Relaxed point defects in CaPbSiO5 (C2/c)

Each is one defect in a periodic cell, named by the atoms that it adds and removes. Nearby atoms may have rearranged, and its site needn't be the most stable one. Unless it was free, the lattice is the bulk crystal's, which may come from another functional.

One O vacancy (Ca10O49Pb10Si10), relaxed in r2SCAN:
79
Lattice="6.2106 4.5618 -6.6972 7.3449 4.5618 6.7733 17.5115 0 6.8304" pbc="T T T"
O 5.982 3.823 -3.686
Pb 14.937 4.564 -3.287
Pb 8.095 4.594 -3.055
O 10.222 5.222 -2.77
Ca 11.08 3.156 -1.904
Si 10.932 6.227 -1.681
O 14.367 5.493 -1.58
O 6.417 2.488 -0.839
O 18.345 5.124 -0.602
O 11.592 5.161 -0.633
Pb 6.882 4.634 -0.163
Pb 20.348 4.543 0.087
Pb 13.554 4.596 0.103
O 8.873 4.03 0.692
O 15.55 4.058 0.786
O 22.32 3.976 0.855
O 3.75 1.947 1.043
O 10.553 1.931 1.026
O 13.886 6.5 1.149
O 20.67 6.485 1.099
Ca 6.09 1.477 1.526
O 6.083 3.741 1.571
Si 9.45 2.904 1.73
Si 16.205 2.926 1.759
O 19.544 3.643 1.757
O 12.733 3.662 1.751
Si 19.567 7.461 1.807
Si 12.757 7.445 1.85
O 16.033 8.291 1.903
Ca 22.802 5.948 2.108
Ca 9.236 5.97 2.052
Ca 16.004 6.029 2.136
O 8.279 1.969 2.423
O 15.07 1.975 2.491
O 11.599 6.499 2.552
O 18.419 6.555 2.576
O 25.209 6.582 2.698
O 10.036 3.823 2.975
O 16.848 3.84 2.983
O 20.219 8.458 2.954
Pb 12.12 4.55 3.487
Pb 18.925 4.573 3.456
O 10.838 0.729 3.899
O 14.232 5.214 3.942
O 21.01 5.308 3.923
O 5.857 2.602 4.279
O 12.642 2.578 4.355
O 19.426 2.609 4.41
O 16.015 7.065 4.437
O 22.871 7.121 4.427
Ca 8.277 3.162 4.739
Ca 15.046 3.095 4.814
Ca 21.766 3.122 4.931
Ca 25.209 7.816 4.85
O 14.966 0.862 5.116
Si 11.479 1.679 5.1
Si 18.269 1.665 5.113
Si 21.661 6.235 5.124
O 11.483 5.44 5.208
O 18.319 5.466 5.183
Si 14.868 6.137 5.15
O 10.372 2.623 5.834
O 17.157 2.613 5.836
O 20.578 7.219 5.837
O 27.279 7.149 5.856
O 8.699 5.109 6.083
O 22.293 5.121 6.137
O 15.48 5.045 6.199
Pb 17.527 4.536 6.839
Pb 10.653 4.543 6.903
O 12.696 3.944 7.44
O 19.517 3.975 7.554
O 24.664 6.582 7.736
O 16.734 3.627 8.51
Si 20.157 2.896 8.603
Ca 20.013 5.986 8.814
O 20.8 3.882 9.766
Pb 22.919 4.536 10.141
O 25.006 5.305 10.651
